Relaxed point defects in YAl3N4 (Cm)

Each is one defect in a periodic cell, named by the atoms that it adds and removes. Nearby atoms may have rearranged, and its site needn't be the most stable one. Unless it was free, the lattice is the bulk crystal's, which may come from another functional.

Ti in place of one Y atom (Al27N36TiY8, charge -1, atomic moments summing to 1.5 μB), loosely relaxed in r2SCAN:
72
Lattice="0 -9.8108 0 9.134 0 5.03 -8.633 -4.9054 5.0634" pbc="T T T"
N 0.14 -1.432 1.243
N 0.155 -4.904 1.303
N 0.158 -8.292 1.388
Al 1.858 -8.207 2.084
Al 1.842 -4.909 2.071
Al 1.822 -1.564 2.051
Al -1.309 -4.904 2.422
Al -1.304 -1.575 2.407
Al -1.323 -8.204 2.453
N 4.795 -8.192 3.445
N -1.191 -6.541 3.428
N 4.715 -4.902 3.44
N -1.18 -3.241 3.387
N -1.213 -9.811 3.482
N 4.743 -1.633 3.464
N 1.298 -4.904 3.948
N 1.299 -1.619 3.935
N -4.622 -9.808 3.968
N 1.326 -8.175 3.973
N -4.629 -6.535 3.982
N -4.632 -3.286 3.994
Al 0.416 -3.26 4.446
Al -5.517 -11.447 4.488
Al 0.413 -9.801 4.478
Al -5.516 -8.176 4.481
Al 6.443 -8.197 4.458
Al 0.42 -6.548 4.462
Al -5.552 -4.913 4.523
Al 6.349 -4.901 4.463
Al 6.376 -1.64 4.481
Y 3.274 -8.174 5.03
Y -2.663 -3.289 5.034
Y -2.709 -9.808 5.071
Y -8.598 -8.099 5.08
Y -2.683 -6.541 5.05
Y 3.216 -4.903 5.061
Y 3.22 -1.66 5.062
N -2.555 -11.465 6.388
N 3.371 -9.809 6.373
N -2.561 -8.167 6.416
N 3.362 -6.544 6.404
N -2.523 -4.914 6.409
N 3.328 -3.292 6.444
N -5.802 -11.453 6.537
N 0.114 -9.811 6.507
N -5.833 -8.154 6.517
N 6.043 -8.178 6.512
N 0.123 -6.557 6.498
N 6.026 -4.906 6.507
N 0.107 -3.272 6.488
N 6.022 -1.635 6.508
N -5.754 -4.898 6.553
Al -0.847 -11.448 7.14
Al 5.072 -9.809 7.129
Al 5.073 -6.54 7.139
Al 5.055 -3.279 7.149
Al -0.848 -8.18 7.151
Al -0.813 -4.917 7.156
Al -4.013 -11.46 7.526
Al 1.888 -9.805 7.495
Al -4.047 -8.163 7.523
Al 1.869 -6.572 7.51
Al -4.006 -4.912 7.522
Al 1.828 -13.098 7.594
N 2.039 -11.405 8.466
N 2.013 -8.194 8.479
N 1.931 -4.988 8.551
N -1.415 -11.412 8.994
N -1.397 -8.184 9.019
N -1.314 -4.958 9.033
Ti 0.519 -14.537 10.002
Y 0.533 -11.549 10.068

Ti in place of one Y atom (Al27N36TiY8, atomic moments summing to 0.8 μB), loosely relaxed in r2SCAN:
72
Lattice="0 -9.8108 0 9.134 0 5.03 -8.633 -4.9054 5.0634" pbc="T T T"
Y 0.022 -3.192 0.017
N 0.133 -1.415 1.248
N 0.143 -8.384 1.276
N 0.15 -4.911 1.288
Al 1.835 -8.239 2.063
Al 1.839 -4.906 2.067
Al 1.825 -1.562 2.056
Al -1.317 -8.232 2.426
Al -1.322 -4.905 2.406
Al -1.317 -1.575 2.414
N -1.186 -6.562 3.384
N 4.715 -4.904 3.422
N -1.186 -3.245 3.377
N -1.225 -9.812 3.473
N 4.76 -8.19 3.451
N 4.756 -1.624 3.454
N 1.3 -8.182 3.939
N 1.287 -4.904 3.939
N 1.294 -1.622 3.931
N -4.642 -9.808 3.967
N -4.644 -6.524 3.982
N -4.644 -3.285 3.985
Al 0.414 -6.548 4.44
Al 0.412 -3.259 4.435
Al -5.529 -11.448 4.484
Al 0.399 -9.808 4.473
Al -5.53 -8.172 4.483
Al 6.363 -8.164 4.483
Al -5.542 -4.905 4.542
Al 6.344 -4.903 4.451
Al 6.358 -1.649 4.487
Y 3.231 -8.167 5.039
Y -2.68 -6.538 5.028
Y 3.212 -4.904 5.039
Y -2.678 -3.277 5.026
Y 3.222 -1.645 5.041
Y -8.613 -11.545 5.07
Y -2.721 -9.811 5.065
N -2.569 -11.468 6.388
N 3.346 -9.81 6.374
N -2.57 -8.157 6.392
N 3.338 -6.524 6.409
N -2.527 -4.907 6.405
N 3.329 -3.288 6.416
N -5.838 -11.468 6.523
N 0.098 -9.811 6.506
N 6.022 -8.176 6.5
N -5.847 -8.149 6.519
N 0.111 -6.543 6.498
N 6.017 -4.903 6.495
N 0.11 -3.266 6.494
N 6.017 -1.633 6.502
N -5.751 -4.903 6.551
Al -0.863 -11.445 7.14
Al 5.05 -9.81 7.126
Al -0.863 -8.178 7.14
Al 5.056 -6.529 7.136
Al -0.818 -4.905 7.121
Al 5.049 -3.279 7.138
Al -4.041 -11.462 7.51
Al 1.868 -9.808 7.501
Al -4.047 -8.158 7.51
Al 1.852 -6.557 7.512
Al -4.015 -4.907 7.515
Al 1.841 -3.255 7.526
N 2.003 -11.429 8.479
N 1.997 -8.185 8.48
N 1.893 -4.915 8.592
N -1.414 -11.436 9.008
N -1.407 -8.18 9.012
N -1.294 -4.912 9.056
Ti 0.458 -4.875 9.93

Ti in place of one Y atom (Al54N72TiY17, charge +1), relaxed in r2SCAN:
144
Lattice="-6.4234 -3.2703 -10.0823 -5.9223 -11.4459 0.0111 -11.8447 6.5405 0.0223" pbc="T T T"
Y -12.328 -11.489 -10.063
Y -12.332 -8.193 -10.066
Y -18.248 -3.259 -10.058
Y -18.269 -9.799 -10.049
N -12.205 -13.293 -8.856
N -18.131 1.845 -8.851
N -12.185 -9.843 -8.729
N -18.103 -8.164 -8.703
N -12.193 -6.554 -8.721
N -18.125 -4.898 -8.707
N -12.201 -3.276 -8.727
N -18.112 -1.604 -8.722
N -12.202 -0.002 -8.723
N -15.444 -9.812 -8.597
N -21.321 -8.174 -8.557
N -9.525 -8.182 -8.615
N -15.443 -6.536 -8.598
N -21.395 -4.929 -8.59
N -9.523 -4.904 -8.616
N -15.45 -3.265 -8.604
N -9.524 -1.639 -8.617
N -15.475 0.024 -8.607
Al -10.484 -9.818 -7.98
Al -16.399 -8.171 -7.966
Al -22.315 -6.588 -7.986
Al -10.491 -6.55 -7.981
Al -16.413 -4.902 -7.972
Al -10.504 -3.273 -7.98
Al -16.408 -1.628 -7.973
Al -10.495 0.005 -7.984
Al -16.397 1.684 -8.004
Al -7.763 -4.86 -7.664
Al -7.765 -1.683 -7.664
Al -13.675 -9.823 -7.627
Al -19.566 -8.173 -7.574
Al -13.678 -6.549 -7.612
Al -19.603 -4.905 -7.594
Al -13.683 -3.275 -7.613
Al -19.601 -1.625 -7.62
Al -13.683 0.001 -7.609
N -13.523 -11.492 -6.687
N -7.607 -6.498 -6.703
N -13.55 -8.195 -6.62
N -19.474 -6.533 -6.589
N -13.555 -4.914 -6.623
N -19.482 -3.254 -6.613
N -7.631 -3.27 -6.646
N -13.566 -1.636 -6.624
N -13.54 1.631 -6.617
N -5.128 -1.644 -6.175
N -16.983 1.648 -6.163
N -11.038 -9.818 -6.11
N -16.966 -8.172 -6.092
N -11.039 -6.545 -6.107
N -16.976 -4.899 -6.099
N -11.059 -3.274 -6.115
N -16.967 -1.628 -6.104
N -11.043 -0.006 -6.111
Al -11.926 -11.455 -5.632
Al -11.929 -8.181 -5.593
Al -17.855 -6.536 -5.577
Al -11.943 -4.913 -5.595
Al -17.858 -3.262 -5.593
Al -6.017 -3.267 -5.627
Al -11.946 -1.637 -5.599
Al -17.854 0.012 -5.622
Al -11.93 1.631 -5.587
Y -9.091 -6.54 -5.051
Y -9.098 0.002 -5.058
Y -9.136 -13.062 -5.012
Y -9.114 -9.829 -4.998
Y -15.04 -8.151 -4.992
Y -15.05 -4.907 -5.005
Y -9.132 -3.27 -5.029
Y -15.046 -1.659 -4.992
Y -15.06 1.634 -5.032
N -8.969 -8.166 -3.685
N -8.985 -4.911 -3.689
N -8.98 -1.623 -3.692
N -14.905 0.002 -3.677
N -8.973 1.629 -3.691
N -14.887 3.27 -3.681
N -8.92 -11.453 -3.618
N -14.934 -6.515 -3.614
N -6.308 -6.527 -3.592
N -14.941 -3.299 -3.614
N -6.294 -3.263 -3.58
N -12.251 -1.648 -3.555
N -6.287 -0.005 -3.579
N -12.226 1.628 -3.554
N -12.234 -8.172 -3.543
N -18.133 -6.54 -3.522
N -12.245 -4.908 -3.549
N -18.141 -3.268 -3.53
Al -7.264 -8.162 -2.941
Al -13.209 -6.531 -2.908
Al -19.053 -4.908 -2.891
Al -7.277 -4.898 -2.948
Al -13.214 -3.284 -2.91
Al -7.274 -1.634 -2.949
Al -13.199 -0.003 -2.932
Al -7.269 1.635 -2.944
Al -13.185 3.261 -2.93
Al -10.448 -8.173 -2.566
Al -10.467 -4.912 -2.573
Al -4.517 -3.263 -2.581
Al -10.467 -1.638 -2.579
Al -16.388 0.013 -2.569
Al -4.52 0 -2.574
Al -10.459 1.618 -2.578
Al -16.413 -6.556 -2.514
Al -16.42 -3.258 -2.517
N -10.283 -9.822 -1.573
N -10.341 -6.544 -1.577
N -4.411 -4.897 -1.6
N -10.341 -3.273 -1.591
N -16.275 -1.612 -1.566
N -4.363 -1.622 -1.579
N -10.332 -0.009 -1.59
N -10.343 3.245 -1.578
N -16.409 -4.906 -1.386
N -7.819 -8.162 -1.069
N -7.834 -4.903 -1.078
N -7.827 -1.636 -1.08
N -13.759 -0.006 -1.061
N -7.828 1.637 -1.074
N -13.743 3.261 -1.058
N -13.791 -6.521 -1.039
N -13.794 -3.286 -1.039
N -1.726 0.003 -0.96
Al -8.725 -6.533 -0.554
Al -8.725 -3.269 -0.563
Al -8.718 -0.003 -0.563
Al -8.726 3.265 -0.557
Al -8.687 -9.794 -0.524
Al -14.672 -4.903 -0.472
Al -14.653 -1.629 -0.543
Al -2.765 -1.648 -0.533
Al -14.643 1.63 -0.547
Y -11.841 -3.265 0.023
Y -5.899 -1.646 0.011
Ti -0.008 0.001 -0.007
Y -5.894 1.633 0.007
Y -11.823 3.312 0.023
